Relaxed surfaces of Sc5As4Se (Immm)

Miller indices refer to the conventional cell with roughly a = 3.9 Å, b = 5.5 Å, c = 19.4 Å. A slab's termination, or an adsorbate's site, needn't be the most stable one. Unless it was free, the lattice is the bulk crystal's, which may come from another functional.

A (105) slab (16 As, 20 Sc and 4 Se atoms), relaxed in r2SCAN+rVV10:
40
Lattice="5.4491 0 0 -2.7245 13.6403 0 0 0 23.2155" pbc="T T F"
As 2.725 0.008 7.392
As 0 2.724 7.403
As 2.725 5.471 7.408
Se 0 8.165 7.43
As 2.725 10.882 7.387
Sc 0 5.371 7.639
Sc 2.725 13.624 7.636
Sc 2.725 2.718 7.653
Sc 2.725 8.185 7.691
Sc 0 10.985 7.659
Sc 2.725 0.003 10.209
Sc 0 2.661 10.165
Sc 2.725 5.447 10.218
Sc 2.725 10.91 10.213
As 2.725 2.738 10.286
Se 0 5.451 10.28
Sc 0 8.246 10.268
As 2.725 8.167 10.281
As 0 10.919 10.274
As 2.725 13.63 10.267
As 2.725 0.014 12.934
Se 0 2.73 12.935
As 2.725 5.443 12.93
As 0 8.191 12.949
As 2.725 10.902 12.941
Sc 2.725 13.576 12.948
Sc 2.725 2.734 12.997
Sc 2.725 8.178 13.007
Sc 0 10.912 13.002
Sc 0 5.52 13.051
Sc 0 13.636 15.524
Sc 0 2.81 15.577
Sc 2.725 5.463 15.562
Sc 0 8.197 15.58
Sc 2.725 10.836 15.557
Se 0 0.016 15.785
As 2.725 2.71 15.807
As 0 5.457 15.813
As 2.725 8.173 15.823
As 0 10.94 15.829

A (010) slab (16 As, 20 Sc and 4 Se atoms), relaxed in r2SCAN+rVV10:
40
Lattice="3.8584 0 0 0 19.2888 0 0 0 23.0736" pbc="T T F"
As 1.929 5.778 7.321
Se 1.929 9.644 7.308
As 1.929 13.511 7.321
As 1.929 1.914 7.357
As 1.929 17.375 7.357
Sc 0 0 7.561
Sc 0 3.83 7.58
Sc 0 7.602 7.607
Sc 0 11.687 7.607
Sc 0 15.459 7.58
Sc 1.929 2.008 10.144
Sc 1.929 5.788 10.15
Sc 1.929 9.644 10.122
Sc 1.929 13.5 10.15
Sc 1.929 17.28 10.144
Se 0 0 10.207
As 0 3.863 10.208
As 0 7.73 10.207
As 0 11.559 10.207
As 0 15.426 10.208
As 1.929 1.915 12.867
Sc 0 3.856 12.924
As 1.929 5.781 12.865
Sc 0 7.636 12.93
Se 1.929 9.644 12.866
Sc 0 11.653 12.93
As 1.929 13.507 12.865
Sc 0 15.433 12.924
As 1.929 17.374 12.867
Sc 0 0 12.951
Sc 1.929 2.043 15.467
Sc 1.929 5.814 15.493
Sc 1.929 9.644 15.513
Sc 1.929 13.474 15.493
Sc 1.929 17.246 15.467
As 0 7.73 15.717
As 0 11.558 15.717
Se 0 0 15.766
As 0 3.867 15.752
As 0 15.422 15.752

A (001) slab (16 As, 20 Sc and 4 Se atoms), relaxed in r2SCAN+rVV10:
40
Lattice="5.4491 0 0 0 7.7168 0 0 0 34.1888" pbc="T T F"
Se 2.725 0 7.402
Sc 0 0 7.79
As 0 1.998 9.319
As 0 5.719 9.319
Sc 2.725 1.801 9.519
Sc 2.725 5.916 9.519
As 2.725 3.858 11.245
Sc 0 0 11.33
Sc 0 3.858 11.284
As 2.725 0 11.386
As 0 1.932 13.226
As 0 5.785 13.226
Sc 2.725 1.96 13.262
Sc 2.725 5.757 13.262
Sc 0 0 15.08
Sc 0 3.858 15.073
As 2.725 0 15.178
As 2.725 3.858 15.195
Se 0 1.928 17.094
Sc 2.725 1.919 17.094
Se 0 5.789 17.094
Sc 2.725 5.797 17.094
As 2.725 0 19.011
As 2.725 3.858 18.994
Sc 0 0 19.109
Sc 0 3.858 19.116
Sc 2.725 1.96 20.927
Sc 2.725 5.757 20.927
As 0 1.932 20.962
As 0 5.785 20.962
As 2.725 0 22.802
Sc 0 0 22.859
Sc 0 3.858 22.905
As 2.725 3.858 22.943
Sc 2.725 1.801 24.67
Sc 2.725 5.916 24.67
As 0 1.998 24.869
As 0 5.719 24.869
Sc 0 0 26.399
Se 2.725 0 26.787

A (107) slab (40 As, 50 Sc and 10 Se atoms), relaxed in r2SCAN+rVV10:
100
Lattice="5.4491 0 0 0 33.1893 0 0 0 26.112" pbc="T T F"
Se 0 7.33 7.317
Sc 2.725 7.547 7.629
As 0 26.571 7.691
As 2.725 10.047 7.834
Sc 2.725 26.762 7.966
Sc 0 10.008 8.099
As 2.725 29.309 8.194
As 0 12.658 8.266
Sc 0 29.183 8.407
Sc 2.725 12.65 8.532
As 0 31.908 8.641
As 2.725 15.323 8.729
Sc 2.725 31.883 8.896
Sc 0 15.26 8.983
As 2.725 1.396 9.103
As 0 17.982 9.197
Sc 0 1.264 9.335
Sc 2.725 17.859 9.418
Se 0 4.018 9.573
Se 2.725 20.602 9.683
Sc 2.725 3.934 9.854
Sc 0 20.568 9.94
As 2.725 6.689 10.064
Sc 0 6.77 10.114
As 0 23.226 10.067
Sc 2.725 23.249 10.359
Sc 0 25.951 10.361
As 2.725 25.961 10.491
As 0 9.432 10.639
Sc 2.725 9.449 10.642
Sc 2.725 28.721 10.948
Sc 0 12.14 11.043
As 0 28.686 10.992
As 2.725 12.116 11.104
Sc 0 31.353 11.35
Sc 2.725 14.767 11.448
As 2.725 31.405 11.481
As 0 14.816 11.572
Se 0 0.888 11.939
Sc 2.725 0.891 11.884
Sc 0 17.485 11.969
Se 2.725 17.487 12.032
Sc 0 3.646 12.38
As 2.725 3.567 12.398
As 0 20.153 12.499
Sc 2.725 20.23 12.507
As 0 6.292 12.79
Sc 2.725 6.288 12.809
Sc 0 22.865 12.861
As 2.725 22.868 12.952
As 0 25.566 13.16
Sc 0 8.958 13.303
As 2.725 8.953 13.322
Sc 2.725 25.569 13.251
Sc 0 28.204 13.605
As 2.725 28.282 13.613
Sc 2.725 11.599 13.732
As 0 11.678 13.714
Se 0 30.948 14.08
Sc 2.725 30.95 14.143
Sc 0 14.354 14.228
Se 2.725 14.357 14.173
As 2.725 0.429 14.54
As 0 17.03 14.631
Sc 0 0.478 14.664
Sc 2.725 17.082 14.762
As 0 3.129 15.008
Sc 2.725 3.105 15.069
As 2.725 19.748 15.12
Sc 0 19.714 15.164
Sc 0 5.797 15.47
As 2.725 5.814 15.473
As 0 22.474 15.621
Sc 2.725 22.483 15.751
Sc 0 25.186 15.753
Sc 2.725 8.476 15.998
As 0 8.556 16.048
As 2.725 25.208 16.045
Sc 2.725 27.866 16.172
Sc 0 11.311 16.258
Se 0 27.832 16.429
Se 2.725 11.227 16.539
Sc 0 30.576 16.694
Sc 2.725 13.981 16.777
As 2.725 30.452 16.915
As 0 13.849 17.009
Sc 2.725 33.174 17.129
Sc 0 16.551 17.216
As 0 33.112 17.383
As 2.725 16.526 17.471
Sc 0 2.596 17.58
Sc 2.725 19.252 17.705
As 2.725 2.588 17.846
As 0 19.125 17.918
Sc 2.725 5.237 18.013
Sc 0 21.672 18.146
As 0 5.198 18.278
As 2.725 21.864 18.421
Sc 0 7.698 18.483
Se 2.725 7.916 18.795

A (107) slab (20 As, 25 Sc and 5 Se atoms), relaxed in r2SCAN+rVV10 with the first 18 atoms held:
50
Lattice="5.4491 0 0 -2.7245 16.5946 0 0 0 25.6777" pbc="T T F"
Sc 0 7.57 10.976
As 2.725 7.634 11.066
Se 0 10.315 11.5
Sc 2.725 10.315 11.5
As 2.725 12.996 11.935
Sc 0 13.06 12.024
As 0 15.702 12.405
Sc 2.725 15.69 12.388
As 0 1.788 12.839
Sc 2.725 1.8 12.856
Sc 0 4.43 13.219
As 2.725 4.494 13.309
Se 0 7.175 13.743
Sc 2.725 7.175 13.743
As 2.725 9.856 14.177
Sc 0 9.92 14.267
Sc 2.725 12.55 14.63
As 0 12.562 14.647
As 0 2.815 7.32
Sc 2.725 3.003 7.592
As 2.725 5.545 7.833
Sc 0 5.415 8.029
As 0 8.135 8.262
Sc 2.725 8.126 8.492
As 2.725 10.825 8.701
Sc 0 10.694 8.902
Se 0 13.444 9.17
Sc 2.725 13.43 9.402
As 2.725 16.085 9.578
Sc 0 16.1 9.85
Sc 0 2.188 10.008
As 2.725 2.21 10.111
As 0 4.918 10.62
Sc 2.725 4.941 10.601
Sc 0 15.231 15.082
As 2.725 15.25 15.054
Sc 0 1.322 15.545
As 2.725 1.403 15.6
Sc 2.725 4.158 15.847
Se 0 4.072 16.073
Sc 0 6.821 16.342
As 2.725 6.71 16.551
Sc 2.725 9.437 16.761
As 0 9.367 17.001
Sc 0 12.043 17.207
As 2.725 12.041 17.44
Sc 2.725 14.689 17.604
As 0 14.652 17.883
Sc 2.725 0.563 18.046
Se 0 0.785 18.346

A (011) slab (24 As, 30 Sc and 6 Se atoms), relaxed in r2SCAN+rVV10:
60
Lattice="7.7168 0 0 1.9292 10.0218 0 0 0 30.6315" pbc="T T F"
Se 7.721 0.401 7.325
Sc 3.682 8.672 8.198
Sc 7.894 8.676 8.199
As 5.79 7.037 8.322
As 1.928 6.834 8.47
Sc 3.899 5.164 9.187
Sc 7.676 5.157 9.171
As 1.946 3.322 9.474
As 5.773 3.302 9.473
Sc 7.728 1.466 9.845
Sc 3.849 1.6 10.206
As 3.872 9.685 10.592
As 7.704 9.691 10.589
Sc 5.788 7.812 11.105
Sc 1.93 7.786 11.173
As 3.866 5.947 11.683
As 7.71 5.947 11.673
Sc 1.917 4.151 12.158
Sc 5.8 4.151 12.16
Se 7.718 2.199 12.625
Se 3.858 2.231 12.738
Sc 1.923 0.287 13.267
Sc 5.794 0.287 13.265
As 1.928 8.523 13.741
As 5.789 8.522 13.724
Sc 3.861 6.67 14.294
Sc 7.714 6.673 14.298
As 1.93 4.8 14.788
As 5.787 4.799 14.792
Sc 7.717 2.948 15.268
Sc 3.858 2.978 15.364
As 1.929 1.125 15.843
As 5.788 1.126 15.84
Sc 1.926 9.277 16.338
Sc 5.79 9.274 16.334
As 3.859 7.424 16.891
As 7.716 7.426 16.908
Sc 1.935 5.639 17.365
Sc 5.781 5.639 17.366
Se 7.717 3.695 17.894
Se 3.858 3.727 18.006
Sc 1.941 1.775 18.474
Sc 5.775 1.774 18.471
As 9.638 10 18.949
As 5.794 10 18.958
Sc 7.716 8.135 19.526
Sc 3.857 8.161 19.459
As 1.915 6.262 20.04
As 5.8 6.256 20.042
Sc 7.726 4.326 20.426
Sc 3.847 4.46 20.787
As 1.913 2.604 21.158
As 5.802 2.624 21.158
Sc 7.676 0.761 21.444
Sc 3.899 0.769 21.46
As 3.86 9.113 22.161
As 7.715 8.91 22.31
Sc 2.105 7.275 22.434
Sc 5.61 7.271 22.432
Se 3.854 5.525 23.307
